Relaxed structures: R-3m PdCoO2(0001) on Pm-3m FeNi3(111)

3 cells of PdCoO2(0001) on 1 of FeNi3(111), with [1-100] along [10-1]; the film is strained by +1.6% and +1.6% in the plane and −0.4% along its normal. The learned potential PET-MAD placed the film on the substrate, for up to three pairs of terminations. DFT then relaxed up to 6 Å on each side of the interface, with the rest of the substrate held and the rest of the film rigid, and the same atoms of each slab alone.

The interface (6 Co, 6 Fe, 18 Ni, 12 O and 6 Pd atoms), relaxed in r2SCAN+rVV10:
48
Lattice="4.9563 0 0 -2.4781 4.2923 0 0 0 35.84" pbc="T T F"
Ni 0 1.431 6.9
Fe 2.478 1.431 6.9
Ni -1.239 3.577 6.9
Ni 1.239 3.577 6.9
Ni 1.239 0.715 8.924
Ni 3.717 0.715 8.924
Fe 0 2.861 8.924
Ni 2.478 2.861 8.924
Fe 0 0 10.947
Ni 2.478 0 10.947
Ni -1.239 2.146 10.947
Ni 1.239 2.146 10.947
Ni 0.002 1.435 12.95
Fe 2.48 1.436 12.982
Ni -1.239 3.578 12.975
Ni 1.242 3.578 12.974
Ni 1.222 0.727 14.968
Ni 3.742 0.725 14.968
Fe 0.002 2.852 15
Ni 2.481 2.864 15.022
Ni 2.485 0.012 16.852
Ni -1.214 2.124 17.034
Ni 1.218 2.124 17.036
Fe 2.486 4.255 17.101
Pd -0.001 1.362 19.173
Pd 2.476 2.747 19.183
Pd -0.005 4.167 19.19
O -0.006 1.328 21.286
O 2.474 2.765 21.287
O -0.002 4.192 21.3
Co 1.648 1.329 22.229
Co -0.829 2.763 22.229
Co 1.648 4.192 22.23
O 3.3 1.33 23.171
O 0.821 2.761 23.171
O -1.654 4.192 23.172
Pd 3.3 1.33 25.159
Pd 0.821 2.761 25.159
Pd -1.657 4.192 25.159
O 3.299 1.332 27.124
O 0.821 2.763 27.124
O -1.657 4.193 27.124
Co -0.005 1.333 28.09
Co 2.473 2.764 28.09
Co -0.005 4.195 28.09
O 1.647 1.334 28.937
O -0.831 2.765 28.937
O 1.647 4.196 28.937

The strained slab of R-3m PdCoO2(0001) alone (6 Co, 12 O and 6 Pd atoms), relaxed in r2SCAN+rVV10:
24
Lattice="4.9563 0 0 -2.4781 4.2923 0 0 0 23.04" pbc="T T F"
Pd 0.002 1.335 6.677
Pd 2.48 2.765 6.676
Pd 0.002 4.196 6.677
O -0.003 1.328 8.708
O 2.476 2.759 8.706
O -0.003 4.19 8.707
Co 1.65 1.329 9.646
Co -0.829 2.759 9.646
Co 1.649 4.189 9.646
O 3.302 1.328 10.591
O 0.823 2.759 10.591
O -1.655 4.191 10.59
Pd 3.301 1.329 12.588
Pd 0.823 2.759 12.588
Pd -1.656 4.19 12.588
O 3.3 1.33 14.553
O 0.822 2.761 14.553
O -1.656 4.191 14.553
Co -0.004 1.331 15.519
Co 2.474 2.762 15.519
Co -0.004 4.193 15.519
O 1.648 1.333 16.367
O -0.83 2.763 16.367
O 1.648 4.194 16.367
